Relaxed structures from a DFT study of H at the Σ3 (111)[1-10] symmetric tilt grain boundary in fcc Ir

They can include metastable forms and reference structures, such as a clean host or a free molecule. Learned potentials proposed many of the starting structures, and made any amorphous part.

A periodic cell (1 H and 144 Ir atoms), relaxed in r2SCAN with the first 12 atoms held:
145
Lattice="8.1564 -4.7091 0 8.1564 4.7091 0 0 0 26.646" pbc="T T T"
Ir 6.118 -3.532 0
Ir 8.836 -3.532 0
Ir 2.04 -1.177 0
Ir 4.758 -1.177 0
Ir 7.477 -1.177 0
Ir 10.196 -1.177 0
Ir 12.914 -1.177 0
Ir 3.399 1.177 0
Ir 6.117 1.177 0
Ir 8.836 1.177 0
Ir 11.555 1.177 0
Ir 7.477 3.532 0
Ir 7.479 -4.318 2.228
Ir 3.401 -1.963 2.228
Ir 6.12 -1.963 2.227
Ir 8.839 -1.964 2.228
Ir 11.557 -1.964 2.228
Ir 2.042 0.391 2.228
Ir 4.76 0.391 2.228
Ir 7.479 0.391 2.227
Ir 10.198 0.391 2.228
Ir 12.917 0.391 2.227
Ir 6.12 2.746 2.227
Ir 8.839 2.746 2.228
Ir 4.76 -2.748 4.434
Ir 7.479 -2.748 4.435
Ir 10.198 -2.748 4.435
Ir 0.682 -0.394 4.435
Ir 3.401 -0.394 4.435
Ir 6.12 -0.394 4.434
Ir 8.838 -0.394 4.434
Ir 11.557 -0.394 4.434
Ir 14.276 -0.394 4.434
Ir 4.76 1.961 4.435
Ir 7.479 1.961 4.434
Ir 10.198 1.961 4.435
Ir 6.121 -3.534 6.656
Ir 8.84 -3.534 6.657
Ir 2.043 -1.18 6.657
Ir 4.761 -1.179 6.656
Ir 7.481 -1.179 6.656
Ir 10.2 -1.18 6.656
Ir 12.919 -1.179 6.656
Ir 3.403 1.175 6.657
Ir 6.122 1.175 6.656
Ir 8.84 1.175 6.656
Ir 11.559 1.175 6.656
Ir 7.481 3.53 6.656
Ir 7.481 -4.32 8.878
Ir 3.405 -1.966 8.878
Ir 6.122 -1.965 8.877
Ir 8.841 -1.964 8.878
Ir 11.561 -1.964 8.878
Ir 2.044 0.39 8.878
Ir 4.764 0.389 8.878
Ir 7.482 0.39 8.878
Ir 10.201 0.389 8.877
Ir 12.92 0.39 8.878
Ir 6.123 2.744 8.877
Ir 8.841 2.743 8.878
Ir 4.763 -2.75 11.086
Ir 7.478 -2.748 11.079
Ir 10.2 -2.747 11.082
Ir 3.405 -0.396 11.083
Ir 6.123 -0.395 11.086
Ir 8.841 -0.395 11.086
Ir 11.56 -0.395 11.087
Ir 14.278 -0.395 11.086
Ir 4.766 1.961 11.08
Ir 7.481 1.959 11.087
Ir 10.2 1.956 11.08
Ir 8.839 4.313 11.082
Ir 8.811 -3.517 13.293
Ir 4.772 -1.185 13.318
Ir 7.484 -1.179 13.32
Ir 10.202 -1.172 13.318
Ir 12.92 -1.179 13.32
Ir 3.436 1.191 13.294
Ir 6.125 1.172 13.32
Ir 8.841 1.174 13.32
Ir 11.564 1.173 13.32
Ir 14.279 1.172 13.32
Ir 7.476 3.524 13.318
Ir 10.203 3.493 13.294
H 2.034 0.395 14.445
Ir 7.474 -2.745 15.557
Ir 10.202 -2.714 15.579
Ir 3.436 -0.414 15.579
Ir 6.127 -0.393 15.554
Ir 8.838 -0.394 15.554
Ir 11.565 -0.394 15.554
Ir 14.276 -0.393 15.554
Ir 10.202 1.948 15.557
Ir 4.773 1.964 15.557
Ir 7.484 1.954 15.554
Ir 12.92 1.955 15.554
Ir 8.811 4.295 15.579
Ir 7.48 -4.317 17.767
Ir 6.122 -1.964 17.768
Ir 8.839 -1.964 17.767
Ir 11.562 -1.964 17.767
Ir 2.044 0.39 17.777
Ir 4.764 0.392 17.767
Ir 7.481 0.39 17.767
Ir 10.2 0.39 17.768
Ir 12.919 0.39 17.767
Ir 6.122 2.745 17.768
Ir 8.842 2.742 17.767
Ir 11.559 2.742 17.767
Ir 6.121 -3.535 19.988
Ir 8.839 -3.533 19.99
Ir 4.763 -1.18 19.99
Ir 7.481 -1.179 19.988
Ir 10.199 -1.178 19.99
Ir 12.918 -1.179 19.988
Ir 3.404 1.176 19.99
Ir 6.122 1.175 19.988
Ir 8.839 1.175 19.988
Ir 11.56 1.175 19.988
Ir 7.48 3.529 19.99
Ir 10.2 3.528 19.989
Ir 4.76 -2.748 22.211
Ir 7.479 -2.748 22.211
Ir 10.199 -2.749 22.21
Ir 0.683 -0.394 22.21
Ir 3.401 -0.394 22.21
Ir 6.12 -0.393 22.211
Ir 8.839 -0.395 22.211
Ir 11.558 -0.395 22.211
Ir 14.277 -0.394 22.211
Ir 4.761 1.961 22.21
Ir 7.48 1.961 22.211
Ir 10.198 1.96 22.21
Ir 7.478 -4.317 24.418
Ir 3.399 -1.963 24.418
Ir 6.118 -1.963 24.418
Ir 8.837 -1.963 24.418
Ir 11.556 -1.963 24.418
Ir 2.04 0.392 24.419
Ir 4.759 0.392 24.418
Ir 7.478 0.392 24.418
Ir 10.197 0.392 24.418
Ir 12.915 0.392 24.418
Ir 6.118 2.747 24.418
Ir 8.837 2.747 24.418

A periodic cell (1 H and 144 Ir atoms), relaxed in r2SCAN with the first 12 atoms held:
145
Lattice="8.1564 -4.7091 0 8.1564 4.7091 0 0 0 26.646" pbc="T T T"
Ir 6.118 -3.532 0
Ir 8.836 -3.532 0
Ir 2.04 -1.177 0
Ir 4.758 -1.177 0
Ir 7.477 -1.177 0
Ir 10.196 -1.177 0
Ir 12.914 -1.177 0
Ir 3.399 1.177 0
Ir 6.117 1.177 0
Ir 8.836 1.177 0
Ir 11.555 1.177 0
Ir 7.477 3.532 0
Ir 7.478 -4.317 2.228
Ir 3.399 -1.963 2.228
Ir 6.118 -1.963 2.228
Ir 8.837 -1.963 2.228
Ir 11.556 -1.963 2.228
Ir 2.04 0.392 2.228
Ir 4.759 0.392 2.228
Ir 7.478 0.391 2.228
Ir 10.197 0.391 2.228
Ir 12.916 0.392 2.228
Ir 6.119 2.747 2.228
Ir 8.837 2.746 2.228
Ir 7.476 -2.747 4.435
Ir 10.197 -2.747 4.435
Ir 3.4 -0.393 4.435
Ir 6.118 -0.392 4.436
Ir 8.836 -0.392 4.435
Ir 11.555 -0.392 4.436
Ir 14.273 -0.393 4.435
Ir 4.758 1.961 4.436
Ir 7.476 1.962 4.436
Ir 10.196 1.962 4.436
Ir 12.914 1.961 4.436
Ir 8.836 4.315 4.435
Ir 8.837 -3.533 6.648
Ir 6.116 -3.531 6.657
Ir 4.759 -1.179 6.658
Ir 7.475 -1.177 6.657
Ir 10.198 -1.177 6.657
Ir 12.914 -1.179 6.658
Ir 3.401 1.178 6.657
Ir 6.118 1.176 6.658
Ir 8.837 1.177 6.658
Ir 11.556 1.176 6.658
Ir 7.478 3.529 6.657
Ir 10.196 3.529 6.657
Ir 6.11 -1.959 8.881
Ir 11.565 -1.959 8.881
Ir 8.837 -1.927 8.861
Ir 2.073 0.372 8.86
Ir 4.762 0.393 8.885
Ir 7.474 0.392 8.885
Ir 10.2 0.392 8.885
Ir 12.913 0.394 8.885
Ir 15.602 0.373 8.86
Ir 6.12 2.742 8.885
Ir 8.837 2.736 8.881
Ir 11.556 2.742 8.885
H 8.844 -3.541 9.982
Ir 7.445 -2.729 11.121
Ir 10.228 -2.729 11.122
Ir 3.408 -0.399 11.101
Ir 6.119 -0.39 11.096
Ir 8.837 -0.383 11.1
Ir 11.555 -0.389 11.095
Ir 14.266 -0.399 11.1
Ir 4.762 1.958 11.096
Ir 7.473 1.96 11.095
Ir 10.201 1.96 11.096
Ir 12.912 1.958 11.096
Ir 8.837 4.278 11.122
Ir 8.839 -3.534 13.341
Ir 2.043 -1.18 13.331
Ir 4.76 -1.179 13.33
Ir 7.479 -1.177 13.331
Ir 10.197 -1.178 13.331
Ir 12.917 -1.179 13.329
Ir 3.402 1.174 13.331
Ir 6.12 1.175 13.329
Ir 8.838 1.175 13.329
Ir 11.557 1.175 13.329
Ir 14.275 1.174 13.331
Ir 7.477 3.529 13.331
Ir 7.478 -2.749 15.561
Ir 10.198 -2.748 15.561
Ir 3.401 -0.395 15.559
Ir 6.12 -0.394 15.558
Ir 8.838 -0.394 15.559
Ir 11.556 -0.394 15.558
Ir 14.275 -0.395 15.559
Ir 4.76 1.96 15.558
Ir 7.478 1.961 15.558
Ir 10.198 1.96 15.558
Ir 12.916 1.96 15.558
Ir 8.838 4.314 15.56
Ir 6.118 -1.963 17.766
Ir 8.837 -1.963 17.767
Ir 11.556 -1.963 17.767
Ir 2.041 0.391 17.767
Ir 4.759 0.391 17.767
Ir 7.477 0.392 17.767
Ir 10.197 0.392 17.767
Ir 12.915 0.391 17.767
Ir 15.633 0.391 17.767
Ir 6.118 2.745 17.767
Ir 8.837 2.745 17.767
Ir 11.556 2.745 17.767
Ir 6.118 -3.533 19.988
Ir 8.837 -3.533 19.988
Ir 2.04 -1.178 19.988
Ir 4.759 -1.178 19.989
Ir 7.478 -1.178 19.988
Ir 10.196 -1.179 19.988
Ir 12.915 -1.178 19.989
Ir 3.399 1.176 19.988
Ir 6.118 1.176 19.989
Ir 8.837 1.176 19.989
Ir 11.556 1.176 19.989
Ir 7.478 3.531 19.988
Ir 4.758 -2.748 22.21
Ir 7.477 -2.748 22.21
Ir 10.196 -2.748 22.21
Ir 0.68 -0.393 22.21
Ir 3.399 -0.393 22.21
Ir 6.118 -0.393 22.21
Ir 8.837 -0.393 22.21
Ir 11.556 -0.393 22.21
Ir 14.274 -0.393 22.21
Ir 4.759 1.961 22.21
Ir 7.477 1.961 22.21
Ir 10.196 1.961 22.21
Ir 7.477 -4.317 24.418
Ir 3.398 -1.962 24.418
Ir 6.117 -1.962 24.418
Ir 8.836 -1.962 24.418
Ir 11.555 -1.962 24.418
Ir 2.039 0.392 24.418
Ir 4.758 0.392 24.418
Ir 7.476 0.392 24.418
Ir 10.195 0.392 24.418
Ir 12.914 0.392 24.418
Ir 6.117 2.747 24.418
Ir 8.836 2.747 24.418

A periodic cell (1 H and 144 Ir atoms), relaxed in r2SCAN with the first 12 atoms held:
145
Lattice="8.1564 -4.7091 0 8.1564 4.7091 0 0 0 26.646" pbc="T T T"
Ir 6.118 -3.532 0
Ir 8.836 -3.532 0
Ir 2.04 -1.177 0
Ir 4.758 -1.177 0
Ir 7.477 -1.177 0
Ir 10.196 -1.177 0
Ir 12.914 -1.177 0
Ir 3.399 1.177 0
Ir 6.117 1.177 0
Ir 8.836 1.177 0
Ir 11.555 1.177 0
Ir 7.477 3.532 0
Ir 7.477 -4.317 2.227
Ir 3.4 -1.963 2.228
Ir 6.118 -1.962 2.226
Ir 8.837 -1.963 2.227
Ir 11.557 -1.962 2.228
Ir 2.04 0.392 2.227
Ir 4.759 0.392 2.228
Ir 7.478 0.392 2.228
Ir 10.197 0.391 2.227
Ir 12.915 0.392 2.228
Ir 6.119 2.747 2.227
Ir 8.837 2.746 2.227
Ir 4.759 -2.747 4.435
Ir 7.476 -2.747 4.433
Ir 10.196 -2.746 4.432
Ir 3.399 -0.393 4.433
Ir 6.118 -0.393 4.435
Ir 8.836 -0.392 4.435
Ir 11.555 -0.392 4.435
Ir 14.274 -0.393 4.435
Ir 4.759 1.962 4.434
Ir 7.476 1.962 4.435
Ir 10.196 1.961 4.434
Ir 8.835 4.316 4.432
Ir 8.828 -3.527 6.648
Ir 3.407 1.182 6.647
Ir 10.196 3.522 6.647
Ir 4.76 -1.179 6.658
Ir 7.478 -1.176 6.658
Ir 10.196 -1.175 6.658
Ir 12.914 -1.176 6.658
Ir 6.119 1.175 6.658
Ir 8.835 1.177 6.658
Ir 11.557 1.177 6.658
Ir 14.273 1.176 6.658
Ir 7.475 3.53 6.658
Ir 2.04 0.392 8.787
Ir 6.12 -1.963 8.883
Ir 8.833 -1.959 8.88
Ir 11.559 -1.958 8.88
Ir 4.765 0.393 8.88
Ir 7.478 0.391 8.882
Ir 10.196 0.393 8.884
Ir 12.916 0.392 8.882
Ir 15.629 0.393 8.88
Ir 6.117 2.746 8.884
Ir 8.835 2.741 8.88
Ir 11.558 2.741 8.88
H 2.039 0.393 10.556
Ir 7.474 -2.746 11.096
Ir 10.197 -2.648 11.13
Ir 3.484 -0.442 11.13
Ir 6.132 -0.391 11.096
Ir 8.827 -0.382 11.095
Ir 11.565 -0.382 11.095
Ir 14.26 -0.39 11.096
Ir 7.472 1.948 11.096
Ir 12.92 1.948 11.096
Ir 4.762 1.963 11.096
Ir 10.196 1.958 11.096
Ir 8.751 4.266 11.13
Ir 8.838 -3.533 13.339
Ir 2.042 -1.18 13.338
Ir 4.767 -1.183 13.343
Ir 7.48 -1.179 13.331
Ir 10.198 -1.17 13.343
Ir 12.915 -1.178 13.331
Ir 3.401 1.176 13.338
Ir 6.119 1.174 13.331
Ir 8.837 1.177 13.331
Ir 11.558 1.177 13.331
Ir 14.276 1.175 13.331
Ir 7.471 3.526 13.343
Ir 4.76 -2.749 15.562
Ir 7.478 -2.748 15.561
Ir 10.197 -2.749 15.562
Ir 0.681 -0.393 15.562
Ir 3.4 -0.393 15.562
Ir 6.12 -0.394 15.562
Ir 8.837 -0.392 15.562
Ir 11.557 -0.392 15.561
Ir 14.274 -0.394 15.562
Ir 4.76 1.961 15.561
Ir 7.478 1.96 15.561
Ir 10.197 1.961 15.562
Ir 3.4 -1.964 17.769
Ir 6.119 -1.963 17.768
Ir 8.837 -1.962 17.769
Ir 11.556 -1.962 17.769
Ir 2.04 0.392 17.768
Ir 4.76 0.391 17.769
Ir 7.478 0.392 17.77
Ir 10.196 0.393 17.768
Ir 12.915 0.392 17.77
Ir 15.633 0.391 17.769
Ir 6.117 2.746 17.768
Ir 8.836 2.745 17.769
Ir 6.118 -3.532 19.991
Ir 8.837 -3.533 19.989
Ir 2.04 -1.178 19.989
Ir 4.758 -1.178 19.99
Ir 7.477 -1.178 19.991
Ir 10.196 -1.178 19.99
Ir 12.915 -1.178 19.991
Ir 3.399 1.177 19.989
Ir 6.118 1.177 19.991
Ir 8.837 1.177 19.991
Ir 11.555 1.177 19.991
Ir 7.478 3.531 19.99
Ir 4.759 -2.747 22.211
Ir 7.477 -2.748 22.211
Ir 10.196 -2.748 22.211
Ir 0.68 -0.393 22.211
Ir 3.399 -0.393 22.211
Ir 6.118 -0.393 22.211
Ir 8.837 -0.393 22.212
Ir 11.555 -0.393 22.211
Ir 14.274 -0.393 22.212
Ir 4.758 1.962 22.212
Ir 7.477 1.962 22.211
Ir 10.196 1.962 22.212
Ir 7.477 -4.317 24.419
Ir 3.398 -1.962 24.419
Ir 6.117 -1.962 24.419
Ir 8.836 -1.962 24.419
Ir 11.555 -1.962 24.419
Ir 2.039 0.393 24.418
Ir 4.758 0.393 24.418
Ir 7.476 0.393 24.419
Ir 10.195 0.392 24.419
Ir 12.914 0.393 24.419
Ir 6.117 2.747 24.419
Ir 8.836 2.747 24.419

A periodic cell (1 H and 144 Ir atoms), relaxed in r2SCAN with the first 12 atoms held:
145
Lattice="8.1564 -4.7091 0 8.1564 4.7091 0 0 0 26.646" pbc="T T T"
Ir 6.118 -3.532 0
Ir 8.836 -3.532 0
Ir 2.04 -1.177 0
Ir 4.758 -1.177 0
Ir 7.477 -1.177 0
Ir 10.196 -1.177 0
Ir 12.914 -1.177 0
Ir 3.399 1.177 0
Ir 6.117 1.177 0
Ir 8.836 1.177 0
Ir 11.555 1.177 0
Ir 7.477 3.532 0
Ir 7.479 -4.317 2.226
Ir 3.4 -1.963 2.227
Ir 6.119 -1.963 2.227
Ir 8.838 -1.963 2.226
Ir 11.557 -1.963 2.227
Ir 2.041 0.392 2.227
Ir 4.759 0.392 2.226
Ir 7.478 0.391 2.227
Ir 10.197 0.39 2.226
Ir 12.916 0.392 2.227
Ir 6.119 2.746 2.226
Ir 8.838 2.746 2.227
Ir 4.759 -2.747 4.433
Ir 7.477 -2.747 4.433
Ir 10.197 -2.748 4.432
Ir 0.681 -0.394 4.434
Ir 3.4 -0.394 4.433
Ir 6.117 -0.392 4.431
Ir 8.837 -0.393 4.433
Ir 11.557 -0.393 4.434
Ir 14.277 -0.392 4.431
Ir 4.76 1.962 4.433
Ir 7.478 1.962 4.433
Ir 10.197 1.96 4.431
Ir 6.119 -3.534 6.655
Ir 8.837 -3.534 6.651
Ir 2.041 -1.179 6.653
Ir 4.761 -1.179 6.655
Ir 7.478 -1.178 6.653
Ir 10.198 -1.177 6.651
Ir 12.917 -1.178 6.653
Ir 3.402 1.175 6.652
Ir 6.121 1.176 6.655
Ir 8.839 1.177 6.655
Ir 11.557 1.177 6.655
Ir 7.478 3.53 6.655
Ir 6.118 -1.963 8.876
Ir 8.828 -1.957 8.863
Ir 11.569 -1.958 8.863
Ir 2.042 0.379 8.863
Ir 4.763 0.39 8.88
Ir 7.478 0.392 8.876
Ir 10.199 0.393 8.879
Ir 12.919 0.392 8.877
Ir 15.635 0.39 8.879
Ir 6.122 2.746 8.877
Ir 8.839 2.743 8.877
Ir 11.559 2.744 8.877
Ir 10.197 -2.748 10.975
Ir 4.761 -2.748 11.084
Ir 7.475 -2.747 11.085
Ir 3.402 -0.399 11.086
Ir 6.121 -0.395 11.091
Ir 8.835 -0.391 11.085
Ir 11.561 -0.391 11.085
Ir 14.275 -0.395 11.092
Ir 4.766 1.962 11.086
Ir 7.48 1.96 11.084
Ir 10.198 1.963 11.092
Ir 8.838 4.311 11.085
H 10.202 -2.75 12.737
Ir 6.109 -3.528 13.323
Ir 2.044 -1.176 13.326
Ir 4.764 -1.194 13.323
Ir 7.485 -1.182 13.326
Ir 12.916 -1.182 13.326
Ir 6.135 1.181 13.323
Ir 8.829 1.182 13.323
Ir 11.572 1.182 13.323
Ir 7.481 3.514 13.323
Ir 8.76 -3.582 13.364
Ir 10.201 -1.086 13.364
Ir 3.485 1.127 13.365
Ir 4.763 -2.749 15.565
Ir 7.477 -2.747 15.568
Ir 10.2 -2.749 15.569
Ir 3.403 -0.401 15.569
Ir 6.124 -0.396 15.561
Ir 8.836 -0.392 15.569
Ir 11.564 -0.392 15.568
Ir 14.276 -0.396 15.561
Ir 4.768 1.962 15.569
Ir 7.481 1.96 15.565
Ir 10.2 1.962 15.561
Ir 8.84 4.308 15.568
Ir 6.119 -1.963 17.773
Ir 8.838 -1.963 17.768
Ir 11.559 -1.963 17.768
Ir 2.042 0.389 17.768
Ir 4.763 0.39 17.772
Ir 7.478 0.392 17.773
Ir 10.199 0.393 17.771
Ir 12.92 0.392 17.773
Ir 15.635 0.39 17.771
Ir 6.123 2.746 17.773
Ir 8.839 2.743 17.773
Ir 11.559 2.743 17.773
Ir 6.121 -3.532 19.994
Ir 8.839 -3.533 19.99
Ir 2.042 -1.178 19.991
Ir 4.76 -1.179 19.994
Ir 7.48 -1.179 19.992
Ir 10.198 -1.179 19.99
Ir 12.917 -1.179 19.991
Ir 3.401 1.176 19.99
Ir 6.12 1.177 19.994
Ir 8.839 1.175 19.994
Ir 11.558 1.175 19.994
Ir 7.481 3.531 19.994
Ir 4.76 -2.748 22.213
Ir 7.479 -2.748 22.212
Ir 10.198 -2.748 22.212
Ir 0.682 -0.394 22.212
Ir 3.401 -0.393 22.212
Ir 6.119 -0.393 22.213
Ir 8.838 -0.394 22.212
Ir 11.557 -0.393 22.212
Ir 14.276 -0.393 22.213
Ir 4.76 1.961 22.212
Ir 7.479 1.961 22.213
Ir 10.198 1.961 22.213
Ir 7.478 -4.317 24.419
Ir 3.399 -1.963 24.419
Ir 6.118 -1.963 24.42
Ir 8.837 -1.962 24.419
Ir 11.556 -1.962 24.419
Ir 2.04 0.392 24.419
Ir 4.758 0.392 24.419
Ir 7.478 0.392 24.419
Ir 10.196 0.392 24.419
Ir 12.915 0.392 24.42
Ir 6.118 2.747 24.419
Ir 8.837 2.747 24.42

A periodic cell (1 H and 144 Ir atoms), relaxed in r2SCAN with the first 12 atoms held:
145
Lattice="8.1564 -4.7091 0 8.1564 4.7091 0 0 0 26.646" pbc="T T T"
Ir 6.118 -3.532 0
Ir 8.836 -3.532 0
Ir 2.04 -1.177 0
Ir 4.758 -1.177 0
Ir 7.477 -1.177 0
Ir 10.196 -1.177 0
Ir 12.914 -1.177 0
Ir 3.399 1.177 0
Ir 6.117 1.177 0
Ir 8.836 1.177 0
Ir 11.555 1.177 0
Ir 7.477 3.532 0
Ir 7.479 -4.318 2.226
Ir 3.4 -1.964 2.227
Ir 6.119 -1.964 2.227
Ir 8.838 -1.964 2.226
Ir 11.557 -1.964 2.227
Ir 2.04 0.391 2.226
Ir 4.759 0.391 2.227
Ir 7.478 0.391 2.227
Ir 10.197 0.391 2.227
Ir 12.916 0.391 2.227
Ir 6.119 2.746 2.227
Ir 8.838 2.745 2.227
Ir 4.758 -2.748 4.433
Ir 7.478 -2.749 4.433
Ir 10.196 -2.749 4.433
Ir 0.681 -0.394 4.433
Ir 3.398 -0.393 4.433
Ir 6.117 -0.394 4.433
Ir 8.837 -0.396 4.433
Ir 11.556 -0.394 4.434
Ir 14.276 -0.393 4.433
Ir 4.759 1.961 4.433
Ir 7.478 1.96 4.433
Ir 10.196 1.96 4.433
Ir 8.838 -3.534 6.656
Ir 4.759 -1.18 6.655
Ir 7.478 -1.179 6.654
Ir 10.198 -1.179 6.654
Ir 12.917 -1.18 6.655
Ir 3.402 1.174 6.654
Ir 6.119 1.175 6.655
Ir 8.838 1.173 6.655
Ir 11.557 1.175 6.655
Ir 14.274 1.174 6.654
Ir 7.478 3.528 6.654
Ir 10.198 3.528 6.654
Ir 6.112 -1.961 8.865
Ir 8.838 -1.965 8.873
Ir 11.566 -1.961 8.866
Ir 2.042 0.389 8.873
Ir 4.759 0.389 8.878
Ir 7.479 0.387 8.877
Ir 10.198 0.387 8.878
Ir 12.918 0.39 8.877
Ir 15.635 0.389 8.874
Ir 6.121 2.744 8.878
Ir 8.839 2.733 8.866
Ir 11.556 2.745 8.878
Ir 7.398 -2.704 11.058
Ir 10.278 -2.703 11.058
Ir 3.403 -0.397 11.092
Ir 6.114 -0.384 11.09
Ir 8.838 -0.393 11.092
Ir 11.562 -0.383 11.09
Ir 14.273 -0.397 11.093
Ir 7.47 1.948 11.09
Ir 10.207 1.948 11.091
Ir 4.774 1.956 11.091
Ir 12.903 1.956 11.09
Ir 8.837 4.219 11.058
H 8.839 -3.536 11.678
Ir 4.76 -1.181 13.326
Ir 7.479 -1.179 13.329
Ir 10.201 -1.179 13.33
Ir 12.92 -1.181 13.326
Ir 3.405 1.173 13.329
Ir 6.121 1.172 13.326
Ir 8.84 1.171 13.326
Ir 11.559 1.173 13.326
Ir 14.274 1.173 13.329
Ir 7.479 3.525 13.33
Ir 10.201 3.525 13.329
Ir 8.841 -3.537 13.44
Ir 7.469 -2.745 15.576
Ir 10.209 -2.745 15.576
Ir 3.402 -0.397 15.558
Ir 6.121 -0.395 15.56
Ir 8.839 -0.397 15.558
Ir 11.558 -0.395 15.559
Ir 14.277 -0.397 15.559
Ir 4.762 1.957 15.56
Ir 7.478 1.958 15.559
Ir 10.2 1.958 15.56
Ir 12.916 1.957 15.56
Ir 8.839 4.301 15.576
Ir 6.117 -1.964 17.772
Ir 8.838 -1.963 17.772
Ir 11.56 -1.964 17.772
Ir 2.043 0.388 17.772
Ir 4.761 0.389 17.769
Ir 7.479 0.39 17.768
Ir 10.198 0.391 17.769
Ir 12.916 0.389 17.768
Ir 15.634 0.388 17.772
Ir 6.118 2.743 17.769
Ir 8.839 2.741 17.771
Ir 11.558 2.743 17.769
Ir 8.838 -3.534 19.991
Ir 4.759 -1.179 19.993
Ir 7.478 -1.18 19.991
Ir 10.198 -1.18 19.991
Ir 12.918 -1.179 19.993
Ir 3.401 1.175 19.991
Ir 6.119 1.175 19.99
Ir 8.838 1.173 19.993
Ir 11.557 1.175 19.99
Ir 14.275 1.175 19.991
Ir 7.479 3.529 19.991
Ir 10.197 3.529 19.99
Ir 7.478 -2.749 22.212
Ir 10.197 -2.749 22.212
Ir 3.399 -0.394 22.213
Ir 6.119 -0.394 22.212
Ir 8.838 -0.395 22.213
Ir 11.556 -0.394 22.212
Ir 14.276 -0.394 22.213
Ir 4.76 1.96 22.212
Ir 7.478 1.96 22.212
Ir 10.197 1.96 22.212
Ir 12.915 1.96 22.212
Ir 8.838 4.315 22.212
Ir 7.477 -4.317 24.419
Ir 3.399 -1.963 24.419
Ir 6.117 -1.963 24.419
Ir 8.836 -1.963 24.419
Ir 11.555 -1.963 24.419
Ir 2.039 0.392 24.419
Ir 4.758 0.392 24.419
Ir 7.477 0.392 24.419
Ir 10.196 0.392 24.419
Ir 12.915 0.392 24.419
Ir 6.118 2.746 24.419
Ir 8.836 2.746 24.419

A periodic cell (1 H and 143 Ir atoms), relaxed in r2SCAN with the first 12 atoms held:
144
Lattice="8.1564 -4.7091 0 8.1564 4.7091 0 0 0 26.646" pbc="T T T"
Ir 6.118 -3.532 0
Ir 8.836 -3.532 0
Ir 2.04 -1.177 0
Ir 4.758 -1.177 0
Ir 7.477 -1.177 0
Ir 10.196 -1.177 0
Ir 12.914 -1.177 0
Ir 3.399 1.177 0
Ir 6.117 1.177 0
Ir 8.836 1.177 0
Ir 11.555 1.177 0
Ir 7.477 3.532 0
Ir 3.399 -1.963 2.232
Ir 6.118 -1.963 2.232
Ir 8.838 -1.963 2.232
Ir 11.556 -1.963 2.232
Ir 2.04 0.393 2.232
Ir 4.761 0.391 2.234
Ir 7.478 0.392 2.232
Ir 10.197 0.393 2.233
Ir 12.915 0.392 2.232
Ir 15.633 0.391 2.233
Ir 6.119 2.747 2.232
Ir 8.837 2.747 2.232
Ir 4.758 -2.747 4.441
Ir 7.476 -2.748 4.44
Ir 10.196 -2.747 4.446
Ir 3.401 -0.393 4.441
Ir 6.122 -0.395 4.449
Ir 8.837 -0.392 4.44
Ir 11.555 -0.391 4.44
Ir 14.27 -0.395 4.449
Ir 4.759 1.961 4.441
Ir 7.477 1.962 4.441
Ir 10.196 1.966 4.449
Ir 8.835 4.316 4.44
Ir 6.123 -3.53 6.668
Ir 8.84 -3.531 6.667
Ir 4.753 -1.176 6.668
Ir 7.477 -1.177 6.659
Ir 10.197 -1.181 6.667
Ir 12.918 -1.177 6.659
Ir 3.397 1.178 6.667
Ir 6.114 1.181 6.668
Ir 8.837 1.171 6.668
Ir 11.557 1.171 6.668
Ir 7.484 3.534 6.668
Ir 10.197 3.529 6.659
Ir 7.484 -4.315 8.907
Ir 6.119 -1.961 8.892
Ir 8.818 -1.952 8.91
Ir 11.578 -1.951 8.91
Ir 2.041 0.367 8.909
Ir 4.755 0.394 8.906
Ir 7.477 0.391 8.892
Ir 10.198 0.385 8.908
Ir 12.917 0.391 8.892
Ir 6.12 2.747 8.893
Ir 8.838 2.745 8.892
Ir 11.556 2.744 8.893
H 10.2 -2.75 9.821
Ir 7.518 -2.751 11.106
Ir 4.759 -2.749 11.094
Ir 0.7 -0.358 11.107
Ir 3.383 -0.359 11.106
Ir 6.12 -0.394 11.099
Ir 8.86 -0.426 11.106
Ir 11.536 -0.426 11.107
Ir 14.275 -0.394 11.1
Ir 4.721 1.959 11.106
Ir 7.479 1.962 11.094
Ir 10.197 1.962 11.1
Ir 8.861 -3.519 13.289
Ir 2.042 -1.166 13.305
Ir 4.766 -1.175 13.318
Ir 7.49 -1.185 13.305
Ir 10.197 -1.205 13.289
Ir 12.906 -1.185 13.305
Ir 3.378 1.189 13.288
Ir 6.12 1.17 13.318
Ir 8.843 1.179 13.318
Ir 11.553 1.179 13.318
Ir 14.276 1.17 13.318
Ir 7.474 3.533 13.318
Ir 4.759 -2.748 15.544
Ir 7.48 -2.749 15.54
Ir 10.197 -2.748 15.511
Ir 0.682 -0.391 15.539
Ir 3.399 -0.391 15.541
Ir 6.119 -0.393 15.545
Ir 8.839 -0.394 15.54
Ir 11.555 -0.394 15.539
Ir 14.275 -0.394 15.544
Ir 4.757 1.961 15.541
Ir 7.478 1.962 15.544
Ir 10.197 1.962 15.544
Ir 3.398 -1.96 17.749
Ir 6.12 -1.963 17.75
Ir 7.479 0.39 17.75
Ir 12.913 0.39 17.75
Ir 6.115 2.747 17.749
Ir 8.837 2.749 17.75
Ir 7.478 -4.316 17.755
Ir 8.839 -1.964 17.753
Ir 11.553 -1.964 17.753
Ir 2.04 0.395 17.753
Ir 4.757 0.393 17.755
Ir 10.196 0.391 17.755
Ir 6.118 -3.533 19.977
Ir 8.837 -3.533 19.978
Ir 2.04 -1.178 19.977
Ir 4.76 -1.179 19.976
Ir 7.479 -1.178 19.977
Ir 10.197 -1.178 19.978
Ir 12.915 -1.178 19.977
Ir 3.4 1.177 19.979
Ir 6.119 1.177 19.976
Ir 8.837 1.177 19.977
Ir 11.557 1.177 19.976
Ir 7.478 3.53 19.976
Ir 4.759 -2.748 22.201
Ir 7.478 -2.748 22.203
Ir 10.197 -2.748 22.203
Ir 0.68 -0.393 22.204
Ir 3.399 -0.393 22.203
Ir 6.119 -0.393 22.201
Ir 8.837 -0.393 22.203
Ir 11.556 -0.393 22.204
Ir 14.274 -0.394 22.201
Ir 4.758 1.962 22.203
Ir 7.478 1.962 22.201
Ir 10.197 1.963 22.201
Ir 7.477 -4.317 24.414
Ir 3.398 -1.962 24.414
Ir 6.117 -1.962 24.413
Ir 8.836 -1.962 24.414
Ir 11.555 -1.962 24.414
Ir 2.039 0.393 24.414
Ir 4.757 0.393 24.414
Ir 7.476 0.393 24.413
Ir 10.196 0.393 24.414
Ir 12.914 0.393 24.413
Ir 6.117 2.748 24.414
Ir 8.835 2.747 24.414
